Relaxed structures from a DFT study of these cases:
- N on O's site with added F near the interface of amorphous Al2O3 on amorphous InGaZnO4
- N on O's site near the interface of amorphous Al2O3 on amorphous InGaZnO4

They can include metastable forms and reference structures, such as a clean host or a free molecule. Learned potentials proposed many of the starting structures, and made any amorphous part.

A periodic cell (Al52Ga20In20NO157Zn20, charge -1), relaxed in r2SCAN:
270
Lattice="11 0 0 0 11 0 0 0 25.6374" pbc="T T T"
O 7.59 9.47 0.223
Ga 8.32 3.753 0.314
O 0.303 9.914 0.253
In 2.588 3.94 0.479
Zn 6.964 0.241 0.702
Zn 3.579 0.528 0.689
O 5.735 7.181 0.687
Ga 5.707 5.288 1.085
O 8.971 5.333 1.106
In 3.595 7.501 1.089
O 1.405 7.709 1.139
In 9.426 9.087 1.057
O 5.857 3.216 1.185
In 10.951 6.144 1.167
O 3.851 5.374 1.309
O 3.094 2.2 1.636
O 9.102 2.666 1.61
Zn 0.005 2.894 1.645
O 3.356 9.798 1.597
O 0.415 0.972 1.746
Zn 1.48 9.626 1.859
O 0.93 4.484 2.18
O 5.818 0.286 2.351
O 9.644 7.542 2.545
O 8.79 10.604 2.455
Ga 5.798 2.113 2.592
O 6.388 5.531 2.881
Zn 8.442 5.815 2.971
Ga 10.364 0.302 3.086
O 4.278 7.674 3.104
Ga 2.827 2.021 3.429
Zn 8.844 2.875 3.506
O 0.393 9.726 3.496
In 4.266 9.86 3.501
O 1.051 6.728 3.737
O 7.162 2.079 3.838
O 4.58 2.671 3.904
Zn 4.97 4.686 3.987
Ga 1.323 4.876 3.971
Ga 10.721 7.984 3.993
O 2.895 0.351 4.132
In 7.366 10.919 4.145
O 1.6 2.995 4.339
O 9.337 4.546 4.262
Zn 2.878 7.109 4.332
In 6.021 7.307 4.305
O 6.034 9.367 4.428
O 10.084 1.462 4.483
O 3.182 5.163 4.574
O 7.906 6.88 5.027
Zn 1.603 10.19 5.033
O 2.962 8.841 5.151
Ga 5.655 2.412 5.54
O 8.742 10.063 5.491
Zn 0.081 2.946 5.635
O 6.13 4.216 5.559
O 10.618 8.14 5.79
O 6.484 0.858 5.937
O 0.815 4.899 5.885
In 8.28 4.968 5.988
O 4.971 6.803 6.092
In 2.736 4.039 6.394
In 9.725 0.559 6.497
O 4.084 2.347 6.629
In 8.623 8.239 6.65
Zn 0.253 6.527 6.733
O 0.788 10.765 6.697
O 9.65 2.657 6.995
In 3.86 8.283 6.992
Zn 2.67 0.905 7.126
O 1.434 2.513 7.153
Zn 5.621 5.379 7.335
O 4.077 10.385 7.342
O 9.394 6.268 7.368
O 1.69 7.685 7.58
In 6.275 10.808 7.694
O 7.396 4.443 7.812
O 6.921 8.792 7.763
Ga 0.724 9.286 7.828
O 8.354 0.436 8.122
O 3.905 4.528 8.075
In 8.012 2.563 8.534
Ga 4.32 2.67 8.603
O 10.024 9.071 8.555
O 6.002 1.89 8.684
In 0.164 3.055 8.755
O 3.232 1.128 9.112
Zn 8.527 5.522 9.054
O 4.134 8.321 9.104
O 5.749 6.098 9.184
O 1.846 9.742 9.315
Ga 3.815 10.197 9.276
O 10.872 1.113 9.467
Zn 2.025 7.678 9.579
O 9.386 3.796 9.651
In 6.285 8.075 9.698
O 5.65 10.397 9.817
O 1.574 3.939 9.963
Ga 4.301 5.309 10.005
O 8.207 7.147 10.026
In 9.289 10.919 9.957
Zn 1.542 0.487 10.101
Ga 9.833 7.938 10.13
O 0.292 6.903 10.315
O 4.347 3.432 10.369
Zn 6.065 1.224 10.597
O 8.019 1.502 10.575
O 2.926 6.444 10.69
Ga 2.702 3.027 11.185
O 9.771 9.419 11.28
In 1.011 5.362 11.578
O 2.107 1.375 11.664
In 9.226 2.754 11.728
O 5.031 5.845 11.766
O 3.345 9.406 11.788
Ga 4.097 7.532 11.856
O 5.82 8.405 11.924
Zn 6.7 5.24 12.097
O 5.218 1.249 12.286
O 10.983 3.594 12.278
O 8.341 4.546 12.397
O 2.595 4.222 12.547
Zn 4.987 10.329 12.453
O 10.115 1.01 12.752
Ga 0.93 1.217 13.054
Ga 9.798 9.025 13.124
O 8.398 7.862 13.276
Ga 2.284 9.098 13.326
Zn 4.124 4.819 13.386
O 0.539 8.293 13.429
O 3.237 7.357 13.454
O 0.454 5.628 13.642
Ga 5.894 2.245 13.671
O 7.782 2.208 13.731
Ga 6.731 8.37 13.67
N 5.92 4.136 13.86
O 1.588 10.742 13.922
O 6.24 10.127 14.025
Al 0.143 3.956 14.069
Al 7.937 4.049 14.081
O 1.02 2.445 14.367
O 9.598 10.034 14.646
Al 0.607 6.99 14.667
In 9.321 1.129 14.803
O 9.535 3.644 14.865
O 7.664 5.531 15.091
O 5.786 7.476 15.125
O 3.163 9.211 15.1
O 5.347 1.485 15.335
O 4.078 5.675 15.312
Al 3.676 7.473 15.286
Al 5.852 5.403 15.373
Al 6.207 10.93 15.595
O 1.977 6.778 15.721
O 10.233 7.27 15.714
Al 2.002 10.422 15.657
O 3.106 3.389 15.845
Al 1.463 2.5 16.107
O 0.721 4.253 16.061
Al 2.476 5.051 16.088
Al 9.863 9.014 16.077
O 7.819 0.379 16.195
Al 8.647 6.549 16.184
O 2.311 0.978 16.332
Al 4.63 2.748 16.424
O 8.201 8.33 16.375
O 0.533 9.665 16.398
O 10.604 1.861 16.561
Al 9.881 3.57 16.707
O 5.783 4.103 16.702
O 5.569 9.725 16.728
Al 6.506 8.14 16.865
O 9.065 5.148 17.241
O 8.11 2.862 17.253
O 4.029 7.647 17.285
O 6.877 6.371 17.369
Al 7.311 4.436 17.56
O 2.795 10.152 17.733
Al 7.913 1.191 17.762
Al 4.263 9.299 17.832
O 4.347 1.935 17.945
O 2.546 5.212 17.862
O 1.609 2.577 18.08
Al 1.045 9.574 18.098
Al 2.687 1.044 18.162
Al 2.794 6.872 18.33
O 10.394 3.512 18.533
O 6.518 0.531 18.649
Al 10.926 1.774 18.604
O 1.431 7.939 18.587
O 10.245 9.097 18.586
Al 1.205 4.293 18.676
O 6.719 8.49 18.689
O 0.913 0.2 18.845
O 9.339 0.815 18.751
O 0.183 5.742 18.979
Al 7.26 6.808 19.14
Al 9.497 5.042 19.209
O 7.507 4.732 19.325
Al 10.745 7.442 19.295
O 8.995 6.846 19.355
Al 5.163 1.514 19.483
O 4.583 9.35 19.644
Al 9.512 10.308 19.652
Al 6.415 9.966 19.765
O 3.382 0.897 19.909
O 3.515 6.729 19.947
O 1.948 4.219 20.364
O 6.006 6.394 20.353
O 0.483 1.915 20.452
O 6.026 2.8 20.472
O 8.022 10.14 20.499
Al 0.998 0.206 20.727
Al 4.888 7.762 20.736
Al 6.22 4.627 20.764
O 5.615 0.348 20.891
O 2.096 9.766 20.873
Al 3.793 10.472 20.949
O 9.79 4.708 20.955
O 0.129 7.503 21.033
Al 2.997 5.472 21.064
O 10.46 10.391 21.099
Al 1.337 2.988 21.485
O 6.226 8.768 21.487
O 4.428 4.581 21.651
Al 6.629 1.655 21.824
Al 0.08 5.787 21.8
Al 1.695 8.174 21.782
O 3.644 8.225 22.014
O 1.854 6.274 22.148
Al 7.622 9.608 22.133
O 8.297 2.331 22.262
O 7.223 4.848 22.31
Al 8.903 4.181 22.394
O 2.732 2.448 22.514
O 1.027 0.473 22.552
O 0.466 3.964 22.641
O 3.902 10.923 22.769
Al 4.184 3.366 22.915
Al 10.636 10.242 22.879
O 7.029 0.095 23.022
O 9.088 9.073 23
O 5.644 2.386 23.14
O 9.83 5.935 23.106
Al 2.504 0.847 23.317
O 0.798 8.863 23.292
Al 4.172 7.902 23.642
Al 6.608 5.746 23.714
O 5.056 6.435 23.65
Al 5.386 10.819 23.749
Al 9.307 7.457 23.767
Al 8.721 1.708 23.883
O 10.024 0.528 24.205
O 9.336 3.536 24.217
O 7.61 7.151 24.206
Al 0.12 3.94 24.331
O 5.382 9.116 24.267
O 4.089 3.474 24.686
O 2.854 8.039 24.777
O 2.175 0.533 24.979
Al 5.737 2.635 25.031
Al 1.07 8.394 25.024
O 6.716 4.595 25.106
O 5.222 0.801 25.238
O 7.525 1.945 25.195
O 1.01 5.156 25.218
O 10.286 7.667 25.239
Al 6.579 8.204 25.21
O 0.615 2.584 25.351
Al 0.469 0.746 25.511

A periodic cell (Al52Ga20In20NO157Zn20, charge +1), relaxed in r2SCAN:
270
Lattice="11 0 0 0 11 0 0 0 25.6374" pbc="T T T"
O 7.577 9.481 0.216
O 0.276 9.911 0.244
Ga 8.29 3.758 0.324
In 2.571 3.942 0.505
O 5.694 7.185 0.643
Zn 6.943 0.249 0.682
Zn 3.547 0.531 0.673
Ga 5.689 5.301 1.084
O 8.963 5.334 1.099
In 3.57 7.511 1.082
O 1.385 7.715 1.13
In 9.408 9.082 1.062
O 5.851 3.221 1.176
In 10.947 6.14 1.176
O 3.835 5.383 1.315
O 3.08 2.19 1.641
O 9.077 2.664 1.613
Zn 10.982 2.885 1.646
O 3.339 9.802 1.589
O 0.401 0.963 1.745
Zn 1.462 9.634 1.85
O 0.927 4.464 2.186
O 5.817 0.276 2.345
O 9.641 7.539 2.544
O 8.793 10.591 2.472
Ga 5.796 2.107 2.575
O 6.388 5.555 2.87
Zn 8.441 5.811 2.962
Ga 10.367 0.295 3.097
O 4.292 7.694 3.096
Ga 2.839 2.014 3.439
Zn 8.844 2.873 3.516
O 0.4 9.722 3.509
In 4.273 9.874 3.484
O 1.046 6.714 3.711
O 7.157 2.071 3.827
O 4.591 2.673 3.891
Zn 4.989 4.684 3.983
Ga 1.339 4.871 3.976
Ga 10.727 7.977 3.986
In 7.374 10.907 4.139
O 2.898 0.346 4.152
O 9.339 4.547 4.268
Zn 2.864 7.122 4.279
In 6.019 7.314 4.313
O 1.638 3.004 4.371
O 10.104 1.462 4.495
O 6.019 9.38 4.471
O 3.207 5.192 4.571
O 7.919 6.896 5.015
O 2.959 8.829 5.149
Zn 1.6 10.183 5.052
Ga 5.712 2.408 5.505
O 6.168 4.215 5.537
O 8.761 10.052 5.494
Zn 0.113 2.955 5.66
O 10.649 8.12 5.79
O 0.845 4.903 5.902
O 6.585 0.88 5.953
In 8.254 4.986 5.97
O 5.075 6.825 6.168
In 2.789 4.035 6.376
In 9.762 0.543 6.49
O 4.134 2.312 6.588
In 8.654 8.231 6.606
Zn 0.28 6.526 6.745
O 0.821 10.738 6.75
O 9.712 2.63 7.034
In 3.87 8.289 6.954
Zn 2.729 0.922 7.113
O 1.483 2.517 7.179
O 4.145 10.393 7.346
Zn 5.635 5.389 7.419
O 9.392 6.298 7.398
O 1.736 7.67 7.634
In 6.338 10.822 7.689
O 7.41 4.439 7.813
O 7.041 8.818 7.845
Ga 0.804 9.28 7.915
O 3.982 4.498 8.031
O 8.422 0.414 8.147
In 8.073 2.554 8.511
Ga 4.396 2.711 8.545
O 6.061 1.873 8.65
O 10.112 9.049 8.664
In 0.231 3.049 8.788
Zn 8.538 5.517 9.034
O 3.308 1.179 9.132
O 4.189 8.312 9.065
Ga 3.861 10.213 9.252
O 5.931 6.08 9.351
O 1.947 9.76 9.367
O 10.911 1.141 9.585
Zn 2.271 7.583 9.594
O 9.427 3.807 9.652
In 6.292 8.128 9.676
O 5.661 10.397 9.891
O 1.676 3.891 10.014
In 9.336 10.906 9.987
Zn 1.614 0.52 10.099
Ga 9.991 7.905 10.181
O 8.332 7.045 10.263
O 4.541 3.394 10.393
Ga 4.71 5.253 10.425
O 0.501 6.932 10.4
Zn 6.091 1.317 10.564
O 8.051 1.496 10.592
O 3.215 6.393 10.802
Ga 2.871 2.978 11.162
O 9.74 9.378 11.339
In 1.222 5.332 11.592
O 2.171 1.381 11.695
In 9.197 2.829 11.696
O 3.449 9.355 11.833
Zn 7.557 6.239 11.974
Ga 4.229 7.471 12.027
O 5.931 8.397 11.95
O 5.403 5.843 12.144
O 5.256 1.251 12.275
O 10.908 3.744 12.261
Zn 5.088 10.323 12.307
O 7.991 4.439 12.395
O 2.82 4.184 12.533
O 10.129 1.062 12.779
Ga 0.95 1.267 13.042
Ga 9.829 8.969 13.149
O 8.379 7.715 13.232
Ga 2.338 9.172 13.316
O 0.591 8.331 13.39
Zn 4.264 4.808 13.529
O 3.221 7.375 13.538
Ga 5.968 2.003 13.749
O 0.667 5.631 13.674
Ga 6.76 8.413 13.719
O 7.807 2.174 13.814
O 1.592 10.793 13.932
Al 0.09 4.019 14.027
O 6.344 10.16 14.013
Al 7.848 4.039 14.099
O 0.972 2.524 14.342
N 5.861 3.871 14.412
Al 0.72 7.05 14.619
O 9.498 9.915 14.681
In 9.345 1.04 14.795
O 9.493 3.832 14.846
O 7.588 5.633 14.973
O 3.189 9.279 15.11
O 5.782 7.579 15.162
O 5.231 1.274 15.32
Al 3.628 7.541 15.349
O 4.097 5.751 15.383
Al 5.862 5.735 15.561
O 10.3 7.317 15.61
Al 6.232 10.845 15.635
Al 2.035 10.492 15.662
O 3.021 3.452 15.765
O 1.971 6.835 15.8
Al 8.78 6.516 15.944
O 5.771 3.853 16.001
Al 1.391 2.547 16.085
O 0.665 4.292 16.141
Al 2.441 5.1 16.102
O 7.826 0.351 16.215
Al 9.873 9.003 16.201
O 2.377 1.082 16.297
Al 4.412 2.549 16.267
O 8.194 8.161 16.404
O 0.544 9.736 16.362
O 10.548 1.893 16.487
Al 9.883 3.626 16.661
O 5.588 9.685 16.771
Al 6.494 8.105 16.913
O 8.991 5.208 17.147
O 8.004 2.883 17.221
O 6.495 6.145 17.295
O 3.977 7.687 17.293
Al 7.349 4.475 17.521
O 2.783 10.219 17.684
Al 7.866 1.208 17.76
Al 4.231 9.329 17.837
O 4.337 2.05 17.928
O 2.549 5.226 17.87
O 1.546 2.597 18.063
Al 1.044 9.618 18.062
Al 2.658 1.102 18.174
Al 2.748 6.899 18.337
O 10.162 9.11 18.421
O 10.307 3.53 18.496
O 6.467 0.517 18.611
Al 10.877 1.808 18.638
Al 1.169 4.327 18.637
O 1.388 7.985 18.567
O 9.303 0.842 18.732
O 6.686 8.376 18.687
O 0.876 0.223 18.819
O 0.129 5.768 18.871
Al 9.477 5.059 19.224
Al 7.207 6.728 19.206
O 7.478 4.771 19.277
O 8.948 6.847 19.338
Al 10.704 7.454 19.253
Al 5.153 1.529 19.463
O 4.557 9.354 19.621
Al 9.477 10.308 19.596
Al 6.374 9.933 19.77
O 3.382 0.92 19.864
O 3.462 6.744 19.951
O 1.865 4.253 20.346
O 0.44 1.925 20.439
O 6.027 2.803 20.449
O 5.939 6.356 20.386
O 7.997 10.119 20.449
Al 0.958 0.206 20.715
Al 4.841 7.755 20.749
Al 6.135 4.603 20.824
O 2.08 9.789 20.833
O 5.589 0.351 20.861
O 9.777 4.717 20.942
Al 3.775 10.496 20.938
O 0.118 7.499 20.979
O 10.437 10.353 21.038
Al 2.947 5.476 21.065
O 6.206 8.768 21.427
Al 1.282 3.009 21.482
O 4.365 4.546 21.631
Al 6.613 1.652 21.829
Al 0.057 5.804 21.816
Al 1.672 8.192 21.768
O 3.612 8.257 22.005
Al 7.594 9.61 22.107
O 1.823 6.293 22.154
O 8.279 2.338 22.257
O 7.194 4.847 22.308
Al 8.886 4.201 22.402
O 0.98 0.47 22.52
O 2.675 2.451 22.496
O 0.425 3.985 22.644
O 3.869 10.947 22.746
Al 4.13 3.353 22.925
Al 10.595 10.239 22.856
O 6.983 0.089 22.983
O 9.058 9.078 22.969
O 5.609 2.395 23.121
O 9.778 5.956 23.079
Al 2.454 0.845 23.301
O 0.765 8.867 23.266
O 5.021 6.432 23.57
Al 4.141 7.902 23.635
Al 6.576 5.758 23.714
Al 5.349 10.828 23.738
Al 9.27 7.47 23.767
Al 8.721 1.736 23.885
O 9.999 0.527 24.183
O 9.315 3.552 24.214
O 7.572 7.17 24.189
O 5.359 9.12 24.238
Al 0.103 3.934 24.345
O 4.054 3.466 24.688
O 2.823 8.043 24.762
O 2.142 0.523 24.96
Al 5.713 2.642 25.024
Al 1.041 8.397 25.012
O 6.689 4.608 25.099
O 5.197 0.807 25.226
O 7.503 1.951 25.178
O 0.995 5.15 25.222
O 10.263 7.668 25.226
Al 6.556 8.227 25.202
O 0.583 2.57 25.348
Al 0.44 0.738 25.511

A periodic cell (Al52Ga20In20NO157Zn20, charge +2, net moment 1 μB), relaxed in r2SCAN:
270
Lattice="11 0 0 0 11 0 0 0 25.6374" pbc="T T T"
O 7.569 9.485 0.227
O 0.27 9.915 0.245
Ga 8.294 3.755 0.319
In 2.574 3.947 0.508
O 5.683 7.188 0.647
Zn 6.956 0.258 0.707
Zn 3.547 0.537 0.683
Ga 5.687 5.304 1.072
O 8.961 5.335 1.092
In 3.565 7.513 1.094
O 1.385 7.72 1.149
In 9.404 9.091 1.053
O 5.85 3.237 1.177
In 10.943 6.143 1.17
O 3.835 5.381 1.345
O 9.083 2.666 1.615
Zn 10.987 2.898 1.646
O 3.319 9.833 1.63
O 0.404 0.971 1.749
O 3.089 2.196 1.661
Zn 1.442 9.645 1.852
O 0.923 4.482 2.191
O 5.808 0.294 2.373
O 9.624 7.553 2.54
O 8.76 10.62 2.452
Ga 5.754 2.129 2.571
O 6.379 5.577 2.863
Zn 8.428 5.83 2.936
Ga 10.334 0.321 3.076
O 4.266 7.715 3.106
Ga 2.82 2.028 3.454
Zn 8.822 2.898 3.502
O 0.364 9.744 3.504
In 4.231 9.899 3.523
O 1.013 6.723 3.745
O 7.12 2.125 3.829
O 4.568 2.708 3.899
Zn 4.944 4.72 3.937
Ga 1.31 4.882 3.987
Ga 10.7 7.997 3.983
In 7.334 10.939 4.115
O 2.892 0.394 4.255
O 9.342 4.568 4.254
Zn 2.835 7.136 4.278
In 6.004 7.345 4.283
O 1.609 3.021 4.369
O 10.072 1.48 4.485
O 5.981 9.415 4.508
O 3.178 5.207 4.59
O 7.903 6.926 4.981
Zn 1.542 10.197 5.049
O 2.906 8.846 5.15
Ga 5.732 2.463 5.479
O 6.139 4.285 5.519
O 8.717 10.065 5.461
Zn 0.111 2.945 5.649
O 10.63 8.161 5.793
O 0.83 4.907 5.938
In 8.245 5.023 5.931
O 6.634 0.957 5.97
O 5.042 6.851 6.13
In 2.787 4.075 6.4
In 9.717 0.543 6.454
O 4.161 2.372 6.593
In 8.617 8.251 6.561
Zn 0.253 6.549 6.725
O 0.768 10.765 6.75
In 3.844 8.3 6.935
Zn 2.766 0.937 7.013
O 9.749 2.603 7.056
O 1.513 2.513 7.166
Zn 5.631 5.381 7.318
O 4.15 10.41 7.303
O 9.355 6.338 7.367
O 1.701 7.689 7.638
In 6.328 10.852 7.66
O 7.42 4.42 7.764
O 7.02 8.86 7.798
Ga 0.772 9.3 7.896
O 3.993 4.523 8.096
O 8.422 0.433 8.168
In 8.063 2.564 8.485
Ga 4.376 2.693 8.552
O 6.051 1.876 8.664
In 0.24 3.053 8.738
O 10.101 9.101 8.703
Zn 8.489 5.56 8.983
O 3.274 1.174 9.089
O 4.156 8.334 9.051
O 5.942 6.107 9.216
Ga 3.83 10.242 9.197
O 1.918 9.804 9.342
O 9.44 3.863 9.592
Zn 2.221 7.603 9.59
In 6.278 8.14 9.604
O 10.845 1.281 9.839
O 5.628 10.396 9.886
O 1.636 3.937 10
In 9.311 10.919 10.003
Zn 1.596 0.558 10.081
Ga 4.657 5.243 10.205
O 8.303 7.1 10.21
Ga 9.974 7.937 10.195
O 4.493 3.375 10.404
O 0.472 6.951 10.442
Zn 6.074 1.33 10.57
O 8.021 1.549 10.634
O 3.185 6.351 10.723
Ga 2.8 3.036 11.174
O 9.75 9.403 11.379
In 9.343 2.891 11.533
In 1.159 5.33 11.621
O 2.155 1.401 11.708
O 3.337 9.226 11.8
O 5.459 5.852 11.919
Zn 7.481 6.294 11.874
Ga 4.219 7.46 11.892
O 5.918 8.389 11.917
O 5.007 1.06 12.142
Zn 5.062 10.171 12.157
O 0.094 3.522 12.299
O 8.345 4.616 12.344
O 2.787 4.211 12.591
O 9.96 1.125 12.908
Ga 0.853 1.272 12.986
O 8.304 7.726 13.222
Ga 9.787 8.915 13.173
Ga 2.244 9.081 13.283
Zn 4.217 5.173 13.395
O 0.544 8.217 13.448
O 3.381 7.191 13.493
O 0.401 5.577 13.639
Ga 4.861 1.901 13.665
Ga 6.693 8.41 13.76
N 5.524 3.637 13.864
O 1.497 10.737 13.853
O 6.779 3.108 13.972
Al 8.092 4.326 14.018
O 6.239 10.165 13.991
Al 0.154 3.898 14.096
O 1.032 2.394 14.39
Al 0.584 6.925 14.685
O 9.553 9.86 14.721
O 9.46 3.543 14.805
In 9.507 0.945 14.946
O 7.498 5.633 15.005
O 3.107 9.191 15.018
O 5.754 7.591 15.226
Al 3.656 7.487 15.322
O 5.102 1.347 15.391
O 4.152 5.679 15.419
Al 1.973 10.43 15.591
Al 6.16 10.914 15.579
O 1.983 6.726 15.684
O 10.212 7.197 15.741
O 3.096 3.381 15.84
Al 5.854 5.72 15.846
O 0.668 4.219 16.026
O 7.773 0.423 16.12
Al 1.458 2.477 16.128
Al 2.472 5.034 16.101
Al 8.602 6.531 16.179
O 2.305 0.957 16.323
Al 9.902 8.934 16.251
O 8.195 8.291 16.398
O 0.559 9.653 16.375
Al 4.594 2.754 16.488
O 10.603 1.823 16.557
Al 9.843 3.513 16.708
O 5.815 4.065 16.696
O 5.549 9.753 16.758
Al 6.527 8.242 16.931
O 8.935 5.067 17.139
O 8.121 2.751 17.283
O 6.735 6.386 17.328
O 3.974 7.658 17.289
Al 7.314 4.251 17.628
O 2.801 10.148 17.734
Al 7.879 1.1 17.78
O 2.528 5.196 17.863
Al 4.255 9.295 17.88
O 4.321 1.955 17.993
O 1.579 2.565 18.067
Al 1.081 9.572 18.081
Al 2.669 1.019 18.183
Al 2.771 6.858 18.363
O 10.187 9.063 18.435
O 10.342 3.481 18.514
O 6.478 0.483 18.646
Al 10.899 1.749 18.649
O 1.395 7.921 18.551
O 9.333 0.739 18.711
Al 1.183 4.277 18.686
O 6.721 8.472 18.711
O 0.9 0.184 18.826
O 0.129 5.712 18.867
Al 9.473 5.017 19.228
Al 7.214 6.764 19.152
Al 10.725 7.402 19.241
O 7.484 4.728 19.317
O 8.961 6.816 19.253
Al 5.135 1.484 19.524
Al 9.492 10.239 19.63
O 4.571 9.316 19.663
Al 6.389 9.934 19.83
O 3.358 0.855 19.92
O 3.477 6.714 19.971
O 5.962 6.361 20.343
O 0.454 1.897 20.442
O 1.885 4.225 20.372
O 6.02 2.782 20.467
O 8.017 10.122 20.506
Al 0.987 0.179 20.72
Al 6.158 4.601 20.812
Al 4.864 7.735 20.781
O 2.065 9.73 20.834
O 5.6 0.328 20.902
O 9.772 4.71 20.95
O 0.112 7.46 20.974
Al 3.758 10.422 20.982
Al 2.958 5.456 21.092
O 10.465 10.325 21.055
Al 1.289 2.975 21.501
O 6.227 8.748 21.47
O 4.388 4.546 21.644
Al 6.621 1.645 21.848
Al 0.058 5.78 21.827
Al 1.66 8.164 21.777
O 3.622 8.265 22.014
O 1.827 6.281 22.167
Al 7.606 9.603 22.155
O 8.281 2.337 22.266
O 7.197 4.85 22.308
Al 8.883 4.192 22.412
O 1.005 0.455 22.524
O 2.688 2.446 22.516
O 0.426 3.97 22.646
O 3.873 10.927 22.774
Al 4.144 3.35 22.934
Al 10.612 10.23 22.868
O 7.002 0.091 23.021
O 9.076 9.072 22.999
O 5.613 2.38 23.14
O 9.786 5.941 23.095
Al 2.469 0.841 23.317
O 0.77 8.847 23.275
O 5.027 6.446 23.562
Al 4.146 7.916 23.648
Al 6.579 5.763 23.711
Al 9.279 7.458 23.781
Al 5.358 10.835 23.762
Al 8.718 1.724 23.891
O 10.012 0.531 24.186
O 9.319 3.545 24.221
O 7.577 7.169 24.201
Al 0.105 3.937 24.348
O 5.362 9.126 24.256
O 4.062 3.475 24.698
O 2.829 8.049 24.78
O 2.144 0.524 24.975
Al 5.718 2.645 25.033
Al 1.044 8.395 25.022
O 6.689 4.611 25.096
O 7.508 1.955 25.192
O 1.001 5.155 25.223
O 10.27 7.662 25.24
Al 6.556 8.227 25.21
O 5.202 0.812 25.252
O 0.594 2.579 25.357
Al 0.442 0.745 25.512
